Crystal record: NaLi2YSb2 (P-3m1)

NaLi2YSb2 was derived from NaLi2YAs2 (P-3m1; itself a constructed crystal) by replacing As by Sb.

VASP relaxed the cell in r2SCAN, with PBE PAW potentials (Li_sv, Na_pv, Y_sv, Sb), a 520 eV cutoff, Gaussian smearing of 0.1 eV. A copy was also relaxed with the hybrid HSE06 (VASP), PBEsol (Quantum ESPRESSO) and the machine-learned potential MACE-MPA-0.

Computing times, on virtual CPUs of a shared Intel Xeon server
Method | k-points | One run
r2SCAN (VASP) | 9×9×5 | not given
PBEsol (Quantum ESPRESSO) | 9×9×5 | 1.7 min on 2 CPUs
SCAN (VASP) | 9×9×5 | not given
TASK (VASP) | 9×9×5 | not given
HSE06 (VASP) | 5×5×3 | not given
MACE-MPA-0 | n/a | under 1 s on 1 CPU
One run is the wall time to compute the 6-atom cell from scratch, at fixed geometry with those k-points, plus any analysis of its bands, orbitals and charges, which differs between methods. Semilocal runs correct the energies, forces and stresses of HSE06 (VASP) for a coarse k-mesh, and a single run's time leaves them out.

Spin-orbit coupling is left out of the properties listed below, though the crystal holds Sb. The HSE06 k-mesh is coarse, which can put its gap about 0.05 eV off. The density of states is a broadened average over interpolated bands, and can be 20% or more from the value at the Fermi level itself.

Trigonal, P-3m1 (No. 164), with a = 4.622 Å, c = 7.390 Å
Li 2d (1/3, 2/3, 0.160)
Na 1a (0, 0, 0)
Sb 2d (2/3, 1/3, 0.260)
Y 1b (0, 0, 1/2)

At 0 K, PBEsol finds no imaginary vibration at the zone centre.

Band gap (eV): r2SCAN gives 0.22, HSE06 gives 0.33, PBEsol gives 0.00
Formation energy (eV/atom): r2SCAN gives −0.950, HSE06 gives −0.916, PBEsol gives −0.798, MACE-MPA-0 gives −0.774
Volume per atom (Å³): r2SCAN gives 22.79, HSE06 gives 22.63, PBEsol gives 22.10, MACE-MPA-0 gives 22.94
Bulk modulus (GPa): PBEsol gives 42, MACE-MPA-0 gives 40
Density of states at E_F (states/eV per atom): PBEsol gives 0.07
Shear modulus (GPa): PBEsol gives 36, MACE-MPA-0 gives 31
Debye temperature from elasticity (K): PBEsol gives 324, MACE-MPA-0 gives 304
Highest phonon at Γ (cm⁻¹): PBEsol gives 375, MACE-MPA-0 gives 351

TASK in the program VASP disagrees on the band gap, giving 0.73 eV.